Relaxed structures: Pm-3m YPt3(100) on Fm-3m ScS(100)

4 cells of YPt3(100) on 5 of ScS(100), with [001] along [01-3]; the film is strained by +0.7% and +0.7% in the plane and −0.6% along its normal. The learned potential PET-MAD placed the film on the substrate, for up to three pairs of terminations. DFT then relaxed up to 6 Å on each side of the interface, with the rest of the substrate held and the rest of the film rigid, and the same atoms of each slab alone.

The interface (36 Pt, 25 S, 25 Sc and 12 Y atoms), relaxed in r2SCAN+rVV10:
98
Lattice="3.6805 7.3609 0 -7.3609 3.6805 0 0 0 38.4" pbc="T T F"
S -1.841 1.835 7.449
S -5.521 5.516 7.449
S -1.84 5.516 7.449
S 1.84 5.516 7.449
S -1.84 9.196 7.449
Sc -3.681 3.675 7.755
Sc 0 3.675 7.755
Sc -3.681 7.355 7.755
Sc 0 7.355 7.755
Sc -3.681 11.036 7.755
Sc -1.839 1.836 10.134
Sc -5.52 5.517 10.134
Sc -1.839 5.517 10.134
Sc 1.841 5.517 10.134
Sc -1.839 9.197 10.134
S -3.682 3.676 10.217
S -0.001 3.676 10.217
S -3.682 7.356 10.217
S -0.001 7.356 10.217
S -3.682 11.037 10.217
Sc 0 0 12.761
S -1.84 1.84 12.761
Sc -3.681 3.68 12.761
Sc 0 3.681 12.761
S -5.521 5.521 12.761
S -1.84 5.521 12.761
S 1.84 5.521 12.761
Sc -3.681 7.361 12.761
Sc 0 7.361 12.761
S -1.84 9.201 12.761
Sc -1.842 9.201 15.334
S -0.003 0.001 15.411
Sc -1.832 1.846 15.362
S -3.682 3.682 15.412
S -0.001 3.681 15.397
Sc -5.527 5.53 15.363
Sc -1.837 5.512 15.362
Sc 1.829 5.516 15.362
S -3.682 7.36 15.411
S 0 7.361 15.411
S -1.844 9.2 17.848
S -1.828 1.793 17.935
S -5.479 5.538 17.936
S -1.891 5.505 17.933
S 1.82 5.566 17.933
Sc -3.633 3.597 18.514
Sc -7.28 3.732 18.515
Sc -0.085 7.308 18.509
Sc -3.738 7.444 18.509
Sc -0.01 3.68 18.87
Pt -0.968 1.788 20.565
Pt -1.901 4.625 20.569
Pt 0.935 5.558 20.571
Pt -5.492 6.402 20.566
Pt -4.664 3.638 20.748
Pt -0.053 8.317 20.75
Pt -3.665 10.067 20.75
Pt -2.734 7.387 20.752
Y -0.018 3.672 22.603
Pt -2.759 2.777 22.664
Pt -6.485 4.613 22.663
Y -3.7 5.512 22.72
Pt -0.915 6.414 22.666
Y 1.822 7.354 22.72
Pt -4.639 8.248 22.666
Y -1.859 9.194 22.807
Pt -0.938 1.851 24.709
Pt -4.62 3.694 24.727
Pt -1.84 4.593 24.709
Pt 0.902 5.494 24.709
Pt -5.558 6.433 24.709
Pt -2.778 7.331 24.727
Pt 0.003 8.274 24.727
Pt -3.72 10.113 24.727
Pt -2.777 2.753 26.728
Y -0.019 3.672 26.749
Pt -6.458 4.593 26.728
Y -3.699 5.512 26.749
Pt -0.937 6.434 26.728
Y 1.822 7.353 26.749
Pt -4.618 8.274 26.728
Y -1.859 9.193 26.749
Pt -0.94 1.833 28.797
Pt -4.62 3.673 28.797
Pt -1.859 4.596 28.798
Pt 0.9 5.513 28.797
Pt -5.54 6.436 28.798
Pt -2.78 7.353 28.797
Pt -0.019 8.276 28.798
Pt -3.7 10.117 28.798
Pt -2.782 2.756 30.665
Pt -6.462 4.596 30.665
Pt -0.942 6.436 30.665
Pt -4.622 8.276 30.665
Y -0.024 3.675 30.961
Y -3.704 5.515 30.961
Y 1.816 7.355 30.961
Y -1.864 9.196 30.961

The strained slab of Pm-3m YPt3(100) alone (36 Pt and 12 Y atoms), relaxed in r2SCAN+rVV10:
48
Lattice="3.6805 7.3609 0 -7.3609 3.6805 0 0 0 24" pbc="T T F"
Pt -0.936 1.829 6.926
Pt -4.617 3.669 6.926
Pt -1.856 4.589 6.926
Pt 0.904 5.509 6.926
Pt -5.537 6.429 6.926
Pt -2.777 7.349 6.926
Pt -0.016 8.269 6.926
Pt -3.696 10.11 6.926
Y -0.016 3.669 8.809
Y -3.696 5.509 8.809
Y 1.824 7.349 8.809
Y -1.856 9.189 8.809
Pt -2.776 2.748 8.857
Pt -6.457 4.589 8.857
Pt -0.936 6.429 8.857
Pt -4.617 8.269 8.857
Pt -0.936 1.828 10.858
Pt -4.616 3.668 10.858
Pt -1.856 4.589 10.858
Pt 0.905 5.509 10.858
Pt -5.536 6.429 10.858
Pt -2.776 7.349 10.858
Pt -0.016 8.269 10.858
Pt -3.696 10.11 10.858
Pt -2.775 2.749 12.867
Y -0.016 3.668 12.889
Pt -6.455 4.589 12.867
Y -3.696 5.508 12.889
Pt -0.934 6.429 12.867
Y 1.825 7.348 12.889
Pt -4.615 8.27 12.867
Y -1.856 9.188 12.889
Pt -0.937 1.828 14.937
Pt -4.618 3.669 14.937
Pt -1.856 4.591 14.938
Pt 0.903 5.509 14.937
Pt -5.537 6.432 14.938
Pt -2.777 7.349 14.937
Pt -0.016 8.272 14.938
Pt -3.697 10.112 14.938
Pt -2.779 2.751 16.805
Pt -6.46 4.591 16.805
Pt -0.939 6.432 16.805
Pt -4.619 8.272 16.805
Y -0.021 3.671 17.1
Y -3.701 5.511 17.1
Y 1.819 7.351 17.1
Y -1.861 9.191 17.1
